Relaxed point defects in Ba4Sb4Se11 (Pnnm)

Each is one defect in a periodic cell, named by the atoms that it adds and removes. Nearby atoms may have rearranged, and its site needn't be the most stable one. Unless it was free, the lattice is the bulk crystal's, which may come from another functional.

One Ba vacancy (Ba15Sb16Se44, charge -2), loosely relaxed in r2SCAN+rVV10:
75
Lattice="-8.901 0 0 0 0 -9.2316 0 -28.0168 0" pbc="T T T"
Se -3.52 -27.247 -9.172
Se -3.123 -17.38 -9.223
Se -5.678 -10.685 -9.195
Sb -1.226 -9.498 -9.212
Sb -5.568 -4.412 -9.224
Se -1.772 -3.529 -9.221
Sb -8.579 -2.01 -9.215
Sb -5.19 -15.778 -9.137
Se -1.585 -24.76 -7.371
Se -4.333 -14.041 -7.366
Se -7.315 -3.242 -7.317
Se -0.378 -18.912 -7.214
Se -8.588 -9.009 -7.207
Ba -0.662 -5.889 -6.955
Ba -5.81 -26.34 -6.91
Ba -8.262 -22.092 -6.949
Ba -3.835 -19.789 -6.921
Ba -1.173 -15.52 -6.916
Ba -5.127 -8.3 -6.913
Ba -3.133 -1.704 -6.885
Se -4.751 -23.124 -6.666
Se -4.106 -4.922 -6.659
Se -6.102 -17.298 -6.566
Se -2.854 -10.78 -6.504
Se -0.018 -0.003 -6.465
Se -7.562 -24.686 -4.671
Se -2.716 -17.529 -4.725
Sb -4.826 -15.988 -4.717
Sb -1.09 -9.709 -4.702
Se -3.537 -27.175 -4.618
Sb -0.75 -26.21 -4.63
Sb -3.196 -23.499 -4.605
Se -1.812 -21.338 -4.612
Se -6.44 -20.59 -4.619
Sb -7.772 -18.359 -4.6
Sb -4.242 -11.949 -4.634
Se -6.279 -10.41 -4.556
Se -2.432 -7.488 -4.632
Se -7.087 -6.637 -4.627
Sb -5.703 -4.491 -4.636
Se -1.35 -3.306 -4.563
Sb -8.148 -1.81 -4.61
Se -5.368 -0.811 -4.62
Se -0.933 -13.289 -4.471
Se -8.046 -14.89 -4.368
Se -8.882 -27.996 -2.775
Se -6.031 -17.271 -2.799
Se -2.801 -10.809 -2.781
Se -4.799 -23.103 -2.581
Se -4.137 -4.884 -2.585
Ba -5.786 -26.312 -2.355
Ba -8.255 -22.108 -2.286
Ba -3.82 -19.777 -2.334
Ba -1.475 -15.675 -2.25
Ba -5.041 -8.265 -2.329
Ba -0.633 -5.929 -2.308
Ba -3.099 -1.658 -2.325
Ba -7.544 -12.367 -2.192
Se -0.317 -18.932 -2.062
Se -8.538 -9.1 -2.013
Se -1.575 -24.745 -1.921
Se -7.313 -3.232 -1.872
Se -4.516 -14.027 -1.829
Se -8.033 -14.995 -0.108
Se -5.382 -0.734 -0.058
Sb -0.312 -25.982 -0.025
Se -7.118 -24.458 -0.023
Sb -3.316 -23.604 -0.022
Se -1.99 -21.44 -0.005
Se -6.263 -20.681 -0.001
Sb -7.691 -18.471 0
Se -0.879 -13.271 -0.026
Sb -3.633 -12.239 -0.021
Se -2.652 -7.303 -0.03
Se -6.908 -6.56 -0.015

One Ba vacancy (Ba15Sb16Se44, charge -1, atomic moments summing to 0.6 μB), loosely relaxed in r2SCAN+rVV10:
75
Lattice="-8.901 0 0 0 0 -9.2316 0 -28.0168 0" pbc="T T T"
Se -3.523 -27.246 -9.175
Se -3.17 -17.398 -9.184
Se -0.82 -13.265 -9.229
Se -5.633 -10.662 -9.18
Sb -1.235 -9.475 -9.212
Sb -5.567 -4.399 -9.229
Se -1.77 -3.536 -9.222
Sb -8.579 -2.013 -9.214
Sb -5.184 -15.743 -9.104
Se -1.598 -24.765 -7.377
Se -4.277 -14.025 -7.364
Se -7.304 -3.238 -7.317
Se -0.362 -18.909 -7.239
Se -8.586 -9.02 -7.199
Ba -8.287 -22.131 -6.954
Ba -0.642 -5.861 -6.953
Ba -5.818 -26.356 -6.914
Ba -3.877 -19.842 -6.913
Ba -1.172 -15.605 -6.949
Ba -5.099 -8.243 -6.902
Ba -3.133 -1.702 -6.888
Se -4.767 -23.128 -6.666
Se -4.098 -4.924 -6.653
Se -6.156 -17.236 -6.545
Se -2.838 -10.792 -6.513
Se -0.02 -0.002 -6.473
Se -7.571 -24.684 -4.675
Se -2.73 -17.558 -4.744
Sb -4.81 -15.996 -4.709
Sb -1.072 -9.683 -4.729
Se -3.538 -27.174 -4.625
Sb -0.751 -26.223 -4.628
Sb -3.205 -23.497 -4.613
Se -1.82 -21.323 -4.618
Se -6.45 -20.593 -4.622
Sb -7.785 -18.394 -4.567
Sb -4.242 -11.935 -4.644
Se -6.261 -10.387 -4.569
Se -2.427 -7.493 -4.633
Se -7.085 -6.648 -4.622
Sb -5.698 -4.494 -4.635
Se -1.341 -3.308 -4.565
Sb -8.146 -1.802 -4.62
Se -5.366 -0.814 -4.621
Se -0.916 -13.284 -4.402
Se -8.067 -14.855 -4.318
Se -8.88 -27.997 -2.774
Se -6.044 -17.258 -2.794
Se -2.793 -10.831 -2.776
Se -4.809 -23.108 -2.588
Se -4.13 -4.885 -2.586
Ba -5.786 -26.324 -2.36
Ba -8.278 -22.151 -2.292
Ba -3.847 -19.84 -2.338
Ba -5.025 -8.219 -2.333
Ba -0.618 -5.894 -2.305
Ba -3.093 -1.652 -2.328
Ba -1.59 -15.742 -2.248
Ba -7.487 -12.274 -2.163
Se -0.323 -18.931 -2.056
Se -8.543 -9.088 -2
Se -1.592 -24.75 -1.924
Se -7.301 -3.226 -1.87
Se -4.505 -14.024 -1.823
Se -8.051 -14.997 -0.226
Sb -3.603 -12.207 -0.051
Se -5.379 -0.739 -0.06
Sb -0.317 -25.986 -0.03
Se -7.125 -24.457 -0.029
Sb -3.32 -23.623 -0.02
Se -2.007 -21.439 0.001
Se -6.269 -20.695 -0.008
Sb -7.664 -18.499 -0.013
Se -2.646 -7.295 -0.024
Se -6.897 -6.562 -0.018

One Sb vacancy (Ba16Sb15Se44, charge +1), loosely relaxed in r2SCAN+rVV10:
75
Lattice="-8.901 0 0 0 0 -9.2316 0 -28.0168 0" pbc="T T T"
Sb -7.609 -18.544 -9.215
Se -7.976 -14.822 -9.201
Se -2.688 -7.287 -9.154
Se -3.563 -27.231 -9.141
Se -0.903 -13.165 -9.118
Se -5.762 -10.668 -9.12
Sb -8.272 -2.131 -9.105
Sb -5.21 -15.836 -9.016
Sb -1.34 -9.465 -9.014
Se -1.598 -24.827 -7.506
Se -4.358 -13.972 -7.28
Se -7.232 -3.484 -7.25
Se -0.34 -18.949 -7.245
Ba -5.904 -26.392 -7.001
Ba -8.278 -22.194 -7.001
Se -8.642 -9.064 -6.991
Ba -3.242 -1.797 -7.013
Ba -3.797 -19.9 -6.937
Ba -1.254 -15.757 -6.913
Ba -7.427 -12.409 -6.856
Ba -5.125 -8.148 -6.894
Ba -0.719 -5.774 -6.927
Se -4.756 -23.144 -6.749
Se -0.122 -0.074 -6.651
Se -5.995 -17.273 -6.569
Se -4.07 -5.04 -6.602
Se -2.779 -10.745 -6.268
Sb -8.152 -1.87 -4.913
Se -3.569 -27.213 -4.777
Se -7.601 -24.72 -4.755
Sb -5.775 -4.508 -4.801
Sb -3.194 -23.526 -4.679
Se -1.803 -21.346 -4.662
Sb -4.723 -16.054 -4.662
Se -0.868 -13.22 -4.716
Se -5.374 -0.874 -4.692
Sb -0.752 -26.291 -4.614
Se -6.438 -20.578 -4.645
Se -2.647 -17.601 -4.62
Sb -1.134 -9.526 -4.63
Se -2.497 -7.361 -4.553
Se -7.089 -6.728 -4.626
Se -1.395 -3.352 -4.646
Sb -7.784 -18.419 -4.548
Se -6.143 -10.469 -4.462
Se -7.945 -14.751 -4.361
Sb -4.046 -12.002 -4.311
Se -8.784 -0.076 -2.884
Se -6.037 -17.234 -2.777
Se -4.817 -23.108 -2.7
Ba -5.762 -26.314 -2.453
Se -2.755 -10.684 -2.486
Ba -3.826 -19.896 -2.357
Ba -0.591 -5.694 -2.361
Ba -2.977 -1.501 -2.387
Ba -8.273 -22.187 -2.35
Ba -4.959 -8.118 -2.333
Ba -1.42 -15.647 -2.241
Ba -7.616 -12.282 -2.17
Se -1.6 -24.768 -2.059
Se -0.287 -18.891 -2.061
Se -4.924 -4.38 -2.127
Se -7.092 -3.357 -2.071
Se -4.54 -13.986 -1.792
Se -8.314 -8.674 -1.461
Se -7.262 -6.913 -0.271
Se -5.355 -0.783 -0.258
Sb -0.31 -26.009 -0.19
Se -7.13 -24.461 -0.125
Se -1.973 -21.458 -0.056
Se -1.6 -3.477 -0.09
Sb -3.317 -23.634 -0.048
Se -6.247 -20.722 -0.035
Se -3.125 -17.338 -0.003
Sb -3.706 -12.247 -0.021

One Sb vacancy (Ba16Sb15Se44, charge -1), relaxed in r2SCAN+rVV10:
75
Lattice="-8.901 0 0 0 0 -9.2316 0 -28.0168 0" pbc="T T T"
Se -3.512 -27.253 -9.167
Se -0.878 -13.158 -9.202
Sb -3.808 -12.444 -9.16
Se -5.739 -10.7 -9.186
Sb -1.111 -9.552 -9.208
Sb -5.499 -4.395 -9.228
Se -1.734 -3.569 -9.216
Sb -8.552 -2.038 -9.208
Sb -7.752 -18.231 -9.012
Se -1.604 -24.778 -7.389
Se -7.283 -3.257 -7.305
Se -4.529 -14.044 -7.229
Se -8.436 -9.079 -7.213
Se -0.427 -18.897 -7.082
Ba -8.326 -22.15 -6.982
Ba -1.515 -15.586 -7.02
Ba -7.415 -12.401 -6.975
Ba -0.559 -5.943 -6.963
Ba -5.808 -26.385 -6.92
Ba -3.847 -19.866 -6.945
Ba -4.982 -8.258 -6.913
Ba -3.095 -1.723 -6.892
Se -4.776 -23.131 -6.686
Se -4.042 -4.913 -6.655
Se -6.125 -17.293 -6.473
Se -2.713 -10.714 -6.454
Se -8.892 -0.023 -6.476
Se -0.861 -13.171 -4.834
Se -7.563 -24.696 -4.681
Sb -7.729 -18.39 -4.692
Se -3.522 -27.189 -4.626
Sb -0.732 -26.258 -4.643
Sb -3.241 -23.512 -4.608
Se -1.858 -21.324 -4.602
Se -6.516 -20.666 -4.647
Se -2.81 -17.462 -4.616
Se -8.057 -14.83 -4.567
Sb -3.973 -12.116 -4.572
Se -6.088 -10.57 -4.596
Sb -1.116 -9.616 -4.579
Se -2.404 -7.379 -4.606
Se -7.007 -6.711 -4.629
Sb -5.66 -4.536 -4.64
Se -1.303 -3.338 -4.568
Sb -8.106 -1.854 -4.63
Se -5.339 -0.838 -4.628
Sb -4.926 -15.969 -4.461
Se -8.857 -0.002 -2.791
Se -6.199 -17.316 -2.654
Se -2.708 -10.705 -2.719
Se -4.859 -23.151 -2.582
Se -4.101 -4.886 -2.569
Ba -5.788 -26.375 -2.367
Ba -4.026 -19.871 -2.416
Ba -1.568 -15.286 -2.357
Ba -8.337 -22.218 -2.307
Ba -7.505 -12.332 -2.27
Ba -4.973 -8.245 -2.339
Ba -0.551 -5.923 -2.282
Ba -3.057 -1.683 -2.326
Se -4.575 -13.879 -1.985
Se -8.426 -9.066 -1.986
Se -1.61 -24.796 -1.931
Se -7.26 -3.228 -1.867
Se -0.877 -18.416 -1.6
Se -2.774 -17.616 -0.356
Se -2.04 -21.461 -0.067
Se -6.482 -20.51 -0.064
Se -5.355 -0.758 -0.069
Sb -0.319 -26.018 -0.03
Se -7.134 -24.472 -0.049
Sb -3.325 -23.661 -0.04
Se -8.05 -14.883 -0.008
Se -2.561 -7.373 -0.014
Se -6.804 -6.559 -0.008

One Sb vacancy (Ba16Sb15Se44, charge -3), relaxed in r2SCAN+rVV10:
75
Lattice="-8.901 0 0 0 0 -9.2316 0 -28.0168 0" pbc="T T T"
Sb -4.086 -23.02 -9.204
Se -2.089 -21.393 -9.21
Se -5.875 -21.048 -9.202
Se -2.979 -17.328 -9.227
Sb -5.145 -15.92 -9.21
Se -5.667 -10.661 -9.226
Sb -5.564 -4.39 -9.224
Se -1.715 -3.492 -9.195
Sb -8.497 -1.976 -9.173
Se -3.609 -27.209 -9.024
Se -4.355 -13.994 -7.385
Se -1.692 -24.865 -7.33
Se -7.249 -3.321 -7.32
Se -8.511 -9.097 -7.219
Ba -7.419 -12.378 -7.003
Ba -0.582 -5.857 -6.975
Ba -5.934 -26.38 -6.875
Ba -8.344 -22.186 -6.924
Se -0.477 -19.133 -6.851
Ba -0.898 -15.974 -6.949
Ba -5.006 -8.194 -6.936
Ba -3.133 -1.678 -6.857
Ba -3.844 -19.738 -6.839
Se -6.131 -17.16 -6.752
Se -4.046 -4.939 -6.667
Se -4.921 -23.137 -6.487
Se -2.756 -10.744 -6.474
Se -0.089 -0.062 -6.473
Se -0.865 -13.159 -4.876
Se -2.829 -17.346 -4.686
Sb -4.997 -15.976 -4.696
Se -7.032 -6.668 -4.651
Se -3.581 -27.238 -4.609
Se -7.587 -24.713 -4.586
Sb -3.229 -23.645 -4.596
Se -1.898 -21.497 -4.616
Se -6.551 -20.503 -4.595
Sb -8.116 -18.464 -4.572
Sb -4.005 -12.028 -4.58
Se -6.119 -10.484 -4.622
Sb -1.083 -9.625 -4.621
Se -2.39 -7.406 -4.649
Sb -5.633 -4.488 -4.644
Se -1.355 -3.357 -4.567
Sb -8.208 -1.75 -4.642
Se -5.409 -0.878 -4.579
Sb -0.845 -26.107 -4.486
Se -7.903 -14.623 -4.449
Se -4.911 -23.04 -2.726
Se -2.767 -10.678 -2.727
Se -8.897 -0.058 -2.736
Se -6.032 -17.157 -2.623
Se -4.09 -4.902 -2.586
Ba -3.805 -19.739 -2.371
Ba -5.013 -8.165 -2.367
Ba -5.758 -26.274 -2.299
Se -0.452 -19.024 -2.319
Ba -1.235 -15.78 -2.296
Ba -7.505 -12.284 -2.26
Ba -0.583 -5.832 -2.31
Ba -3.064 -1.631 -2.315
Ba -8.325 -22.112 -2.247
Se -1.619 -24.81 -2.063
Se -8.474 -9.048 -2.054
Se -4.391 -13.992 -1.9
Se -7.254 -3.266 -1.841
Se -7.842 -14.786 -0.075
Se -5.369 -0.811 -0.121
Sb -0.513 -26.009 -0.04
Se -7.258 -24.549 -0.007
Se -0.837 -13.181 -0.032
Sb -3.63 -12.324 -0.027
Sb -1.155 -9.523 -0.035
Se -2.566 -7.335 -0.036
Se -6.848 -6.6 -0.023

One Sb vacancy (Ba16Sb15Se44, charge -5), relaxed in r2SCAN+rVV10:
75
Lattice="-8.901 0 0 0 0 -9.2316 0 -28.0168 0" pbc="T T T"
Sb -4.117 -23.068 -9.199
Se -2.125 -21.436 -9.224
Se -5.877 -21.071 -9.205
Se -5.755 -10.629 -9.228
Se -1.725 -3.469 -9.191
Sb -8.502 -1.968 -9.166
Se -3.651 -27.152 -8.926
Se -1.74 -24.868 -7.366
Se -4.271 -13.824 -7.257
Se -8.415 -9.047 -7.251
Se -7.267 -3.31 -7.315
Ba -1.276 -15.661 -7.067
Ba -7.317 -12.476 -7.059
Ba -8.41 -22.045 -6.971
Se -0.536 -18.968 -6.994
Ba -5.002 -8.322 -6.961
Ba -0.577 -5.933 -6.996
Ba -3.194 -1.703 -6.855
Ba -6.019 -26.373 -6.846
Ba -3.787 -19.698 -6.849
Se -4.059 -4.94 -6.677
Se -4.96 -23.153 -6.492
Se -6.075 -17.339 -6.481
Se -2.659 -10.636 -6.477
Se -0.148 -0.059 -6.473
Se -0.775 -13.103 -4.82
Sb -4.927 -15.862 -4.65
Sb -8.244 -1.77 -4.671
Se -3.61 -27.232 -4.603
Se -7.639 -24.699 -4.564
Sb -3.246 -23.626 -4.615
Se -1.912 -21.469 -4.629
Se -6.668 -20.57 -4.619
Sb -8.203 -18.473 -4.588
Se -2.768 -17.27 -4.626
Sb -3.852 -12.172 -4.603
Se -6.028 -10.649 -4.621
Sb -1.066 -9.582 -4.622
Se -2.376 -7.333 -4.637
Se -7.007 -6.694 -4.648
Sb -5.651 -4.516 -4.649
Se -1.384 -3.361 -4.571
Se -5.463 -0.851 -4.564
Se -8.033 -14.828 -4.499
Sb -0.879 -26.115 -4.433
Se -6.06 -17.325 -2.8
Se -2.66 -10.617 -2.752
Se -4.921 -23.029 -2.737
Se -0.026 -0.069 -2.738
Se -4.106 -4.909 -2.578
Ba -3.759 -19.7 -2.355
Ba -4.998 -8.308 -2.352
Ba -5.753 -26.227 -2.283
Ba -0.562 -5.918 -2.289
Ba -3.105 -1.672 -2.325
Ba -8.353 -22.061 -2.245
Se -0.468 -19.02 -2.205
Ba -7.392 -12.429 -2.216
Se -1.663 -24.809 -2.071
Ba -1.313 -15.689 -2.141
Se -4.322 -13.834 -2.069
Se -8.4 -9.036 -2.03
Se -7.268 -3.244 -1.844
Se -5.394 -0.762 -0.15
Sb -3.579 -12.311 -0.054
Sb -0.552 -26.025 -0.048
Se -7.31 -24.54 0
Se -3.339 -17.293 -0.007
Sb -5.981 -17.185 -0.014
Se -7.507 -15.071 -0.016
Se -0.821 -13.132 -0.027
Sb -1.075 -9.597 -0.023
Se -2.544 -7.364 -0.041
Se -6.815 -6.574 -0.028
Sb -5.539 -4.389 -0.009

One Sb vacancy (Ba16Sb15Se44, charge -2, atomic moments summing to 0.6 μB), loosely relaxed in r2SCAN+rVV10:
75
Lattice="-8.901 0 0 0 0 -9.2316 0 -28.0168 0" pbc="T T T"
Se -7.237 -24.52 -9.229
Sb -4.016 -22.988 -9.176
Se -2.014 -21.323 -9.182
Se -5.849 -21.028 -9.193
Sb -5.179 -15.929 -9.162
Se -1.711 -3.494 -9.194
Sb -8.493 -1.98 -9.172
Se -3.611 -27.18 -9.023
Se -4.344 -14.039 -7.416
Se -1.693 -24.815 -7.349
Se -7.235 -3.31 -7.319
Se -8.518 -9.123 -7.224
Ba -1.128 -15.838 -6.985
Ba -7.431 -12.397 -6.989
Ba -0.571 -5.84 -6.974
Ba -5.935 -26.384 -6.867
Ba -8.339 -22.203 -6.925
Ba -5.007 -8.181 -6.944
Ba -3.127 -1.666 -6.857
Ba -3.825 -19.762 -6.822
Se -0.417 -19.008 -6.795
Se -6.149 -17.198 -6.689
Se -4.038 -4.941 -6.667
Se -4.885 -23.114 -6.497
Se -2.773 -10.774 -6.493
Se -0.085 -0.035 -6.468
Se -0.887 -13.192 -4.863
Se -2.829 -17.363 -4.656
Sb -4.963 -15.942 -4.735
Se -2.385 -7.428 -4.653
Se -7.024 -6.675 -4.656
Sb -8.195 -1.736 -4.651
Se -3.579 -27.213 -4.603
Se -7.577 -24.684 -4.583
Sb -3.205 -23.639 -4.584
Se -1.873 -21.476 -4.598
Se -6.465 -20.595 -4.585
Sb -4.025 -12.018 -4.59
Se -6.14 -10.493 -4.622
Sb -1.074 -9.628 -4.634
Sb -5.626 -4.49 -4.647
Se -1.341 -3.339 -4.568
Se -5.397 -0.861 -4.576
Sb -0.824 -26.106 -4.475
Sb -7.975 -18.566 -4.547
Se -8.009 -14.757 -4.46
Se -6.136 -17.18 -2.767
Se -4.879 -23.03 -2.705
Se -2.78 -10.712 -2.724
Se -8.884 -0.038 -2.739
Se -4.083 -4.908 -2.59
Ba -3.812 -19.769 -2.372
Se -0.41 -18.945 -2.363
Ba -5.014 -8.158 -2.368
Ba -5.773 -26.285 -2.299
Ba -1.337 -15.724 -2.27
Ba -7.523 -12.328 -2.287
Ba -0.569 -5.819 -2.316
Ba -3.057 -1.623 -2.313
Ba -8.311 -22.141 -2.223
Se -8.477 -9.081 -2.065
Se -1.604 -24.778 -2.05
Se -4.441 -14.049 -1.891
Se -7.241 -3.251 -1.844
Se -7.897 -14.829 -0.054
Sb -3.644 -12.314 -0.078
Se -5.36 -0.796 -0.114
Sb -0.501 -25.986 -0.033
Se -3.039 -17.375 -0.004
Se -0.839 -13.179 -0.027
Se -5.695 -10.707 0
Sb -1.166 -9.529 -0.044
Se -2.557 -7.343 -0.041
Se -6.852 -6.603 -0.031
Sb -5.559 -4.393 -0.002

One Sb vacancy (Ba16Sb15Se44, charge -4, atomic moments summing to 0.6 μB), relaxed in r2SCAN+rVV10:
75
Lattice="-8.901 0 0 0 0 -9.2316 0 -28.0168 0" pbc="T T T"
Se -7.298 -24.53 -9.229
Sb -4.122 -23.042 -9.189
Se -2.133 -21.406 -9.219
Se -5.893 -21.041 -9.203
Se -1.708 -3.482 -9.186
Sb -8.49 -1.974 -9.161
Se -3.64 -27.153 -8.935
Se -1.742 -24.842 -7.372
Se -8.387 -9.088 -7.26
Se -7.244 -3.315 -7.313
Se -4.314 -13.877 -7.21
Ba -8.409 -22.08 -6.966
Se -0.545 -18.987 -6.986
Ba -1.263 -15.739 -7.036
Ba -7.346 -12.446 -7.037
Ba -0.543 -5.912 -6.983
Ba -4.962 -8.275 -6.941
Ba -3.176 -1.695 -6.85
Ba -6.001 -26.372 -6.85
Ba -3.816 -19.731 -6.836
Se -4.039 -4.947 -6.671
Se -4.962 -23.129 -6.488
Se -6.135 -17.318 -6.534
Se -2.65 -10.661 -6.472
Se -0.135 -0.055 -6.472
Se -0.801 -13.119 -4.858
Sb -4.943 -15.884 -4.723
Sb -8.23 -1.762 -4.669
Se -3.599 -27.227 -4.602
Se -7.627 -24.689 -4.573
Sb -3.249 -23.62 -4.609
Se -1.909 -21.464 -4.624
Se -6.676 -20.543 -4.604
Sb -8.23 -18.469 -4.59
Se -2.806 -17.307 -4.642
Sb -3.871 -12.145 -4.599
Se -6.036 -10.625 -4.623
Sb -1.054 -9.607 -4.601
Se -2.347 -7.359 -4.637
Se -6.99 -6.702 -4.647
Sb -5.628 -4.515 -4.646
Se -1.366 -3.361 -4.561
Se -5.443 -0.852 -4.559
Se -8.022 -14.797 -4.479
Sb -0.864 -26.109 -4.433
Se -6.083 -17.251 -2.796
Se -4.927 -23.018 -2.735
Se -2.678 -10.628 -2.743
Se -0.012 -0.061 -2.739
Se -4.083 -4.904 -2.578
Ba -3.801 -19.73 -2.369
Ba -4.966 -8.249 -2.37
Ba -5.749 -26.23 -2.281
Ba -0.532 -5.899 -2.293
Ba -3.085 -1.65 -2.312
Ba -8.359 -22.083 -2.238
Se -0.49 -19.012 -2.223
Ba -1.338 -15.747 -2.187
Ba -7.433 -12.399 -2.247
Se -1.658 -24.802 -2.074
Se -4.363 -13.87 -2.06
Se -8.368 -9.079 -2.007
Se -7.248 -3.248 -1.84
Se -5.38 -0.768 -0.141
Sb -0.546 -26.006 -0.045
Se -3.371 -17.28 -0.009
Sb -5.979 -17.099 -0.049
Se -7.64 -14.988 -0.032
Se -0.907 -13.187 -0.033
Sb -3.617 -12.462 -0.032
Se -5.604 -10.668 -0.012
Sb -1.081 -9.565 -0.015
Se -2.515 -7.354 -0.036
Se -6.791 -6.589 -0.026
Sb -5.531 -4.384 -0.01

One Se vacancy (Ba16Sb16Se43, charge +2), loosely relaxed in r2SCAN+rVV10:
75
Lattice="-8.901 0 0 0 0 -9.2316 0 -28.0168 0" pbc="T T T"
Se -3.544 -27.252 -9.164
Se -7.14 -24.47 -9.23
Sb -3.333 -23.658 -9.183
Se -2.002 -21.471 -9.157
Se -6.272 -20.735 -9.157
Sb -7.621 -18.574 -9.207
Se -8.012 -14.784 -9.176
Se -5.888 -10.578 -9.176
Se -6.949 -6.66 -9.155
Sb -5.627 -4.426 -9.158
Se -1.766 -3.536 -9.203
Sb -8.563 -2.005 -9.219
Sb -3.842 -12.168 -9.026
Se -1.629 -24.832 -7.342
Se -7.257 -3.208 -7.307
Se -0.394 -18.89 -7.173
Se -4.672 -13.823 -7.17
Ba -1.498 -15.635 -6.977
Ba -7.814 -12.263 -6.964
Ba -5.841 -26.389 -6.889
Ba -8.317 -22.261 -6.908
Ba -4.9 -8.109 -6.898
Ba -0.584 -5.663 -6.932
Ba -3.099 -1.626 -6.867
Ba -3.894 -19.929 -6.841
Se -4.043 -4.903 -6.67
Se -4.775 -23.156 -6.626
Se -2.629 -10.638 -6.603
Se -6.106 -17.151 -6.411
Se -0.025 -0.009 -6.443
Sb -3.998 -12.173 -5.072
Sb -7.891 -18.454 -4.864
Se -8.011 -14.774 -4.817
Se -6.048 -10.607 -4.751
Se -7.067 -6.738 -4.699
Sb -5.671 -4.519 -4.659
Se -3.559 -27.182 -4.594
Sb -0.774 -26.218 -4.589
Se -7.586 -24.705 -4.639
Sb -3.218 -23.519 -4.566
Se -1.815 -21.337 -4.579
Se -6.493 -20.559 -4.625
Se -2.719 -17.57 -4.62
Se -2.357 -7.357 -4.621
Se -1.329 -3.306 -4.554
Sb -8.149 -1.75 -4.579
Se -5.362 -0.847 -4.602
Sb -4.776 -16.029 -4.5
Se -0.95 -13.282 -4.466
Sb -1.065 -9.526 -4.401
Se -8.894 -28.014 -2.731
Se -4.834 -23.1 -2.565
Se -6.053 -17.3 -2.628
Se -2.741 -10.598 -2.625
Se -4.158 -4.893 -2.586
Ba -5.055 -8.06 -2.356
Ba -5.795 -26.335 -2.327
Ba -8.289 -22.21 -2.259
Ba -3.788 -19.952 -2.271
Ba -1.253 -15.791 -2.281
Ba -7.444 -12.395 -2.305
Ba -0.572 -5.72 -2.298
Ba -3.098 -1.624 -2.313
Se -8.383 -9.035 -2.166
Se -1.618 -24.773 -1.896
Se -0.308 -18.963 -1.933
Se -4.414 -13.934 -1.785
Se -7.246 -3.236 -1.842
Sb -1.392 -9.642 -0.528
Sb -5.328 -16.008 -0.414
Se -0.994 -13.223 -0.102
Se -2.522 -7.409 -0.072
Sb -0.326 -26.004 -0.016
Se -3.177 -17.368 -0.047
Se -5.361 -0.791 -0.038

One Se vacancy (Ba16Sb16Se43, charge -2), relaxed in r2SCAN+rVV10:
75
Lattice="-8.901 0 0 0 0 -9.2316 0 -28.0168 0" pbc="T T T"
Sb -3.383 -23.598 -9.173
Se -1.997 -21.477 -9.215
Se -6.212 -20.775 -9.208
Se -3.143 -17.409 -9.218
Se -7.751 -15.104 -9.208
Se -0.983 -13.049 -9.204
Se -7.009 -6.658 -9.168
Sb -5.664 -4.49 -9.164
Se -1.81 -3.56 -9.204
Sb -8.614 -2.028 -9.178
Se -3.57 -27.291 -9.089
Sb -3.386 -11.824 -9.071
Se -5.999 -10.458 -9.098
Sb -1.291 -9.451 -9.057
Se -1.623 -24.836 -7.382
Se -4.41 -14.008 -7.425
Se -7.358 -3.293 -7.291
Se -0.332 -18.927 -7.219
Ba -1.365 -15.626 -7.035
Ba -7.455 -12.51 -7.026
Ba -0.679 -5.901 -6.992
Ba -5.896 -26.398 -6.903
Ba -8.278 -22.119 -6.947
Ba -3.815 -19.77 -6.888
Ba -4.986 -8.263 -6.899
Ba -3.175 -1.731 -6.865
Se -4.761 -23.159 -6.667
Se -2.72 -10.693 -6.682
Se -4.146 -4.94 -6.618
Se -6.037 -17.332 -6.516
Se -0.092 -0.032 -6.444
Se -7.593 -24.713 -4.651
Sb -7.725 -18.386 -4.738
Sb -4.057 -12.1 -4.711
Se -7.119 -6.755 -4.655
Se -3.583 -27.215 -4.615
Sb -3.197 -23.515 -4.577
Se -1.825 -21.353 -4.596
Se -6.436 -20.627 -4.629
Se -2.664 -17.454 -4.622
Sb -4.803 -15.941 -4.638
Se -0.841 -13.206 -4.64
Se -6.198 -10.591 -4.614
Se -2.425 -7.4 -4.627
Sb -5.783 -4.551 -4.622
Se -1.373 -3.356 -4.567
Sb -8.202 -1.8 -4.607
Se -5.422 -0.849 -4.605
Sb -0.807 -26.192 -4.544
Se -7.988 -14.825 -4.55
Sb -1.007 -9.545 -4.41
Se -2.745 -10.75 -2.879
Se -6.068 -17.275 -2.787
Se -0.02 -0.029 -2.738
Se -4.815 -23.088 -2.583
Se -4.241 -4.944 -2.566
Ba -5.779 -26.297 -2.341
Ba -8.258 -22.088 -2.271
Ba -3.8 -19.732 -2.287
Se -4.367 -13.735 -2.28
Ba -5.12 -8.315 -2.272
Ba -0.661 -5.908 -2.28
Ba -3.132 -1.705 -2.325
Ba -1.352 -15.604 -2.206
Ba -7.482 -12.391 -2.159
Se -8.618 -9.13 -2.085
Se -1.593 -24.775 -1.964
Se -0.293 -18.939 -1.992
Se -7.326 -3.257 -1.823
Sb -5.09 -15.501 -0.31
Sb -0.357 -26.029 -0.063
Se -5.417 -0.781 -0.132
Se -7.172 -24.489 -0.015
Sb -7.591 -18.507 -0.001
Se -2.735 -7.255 -0.012
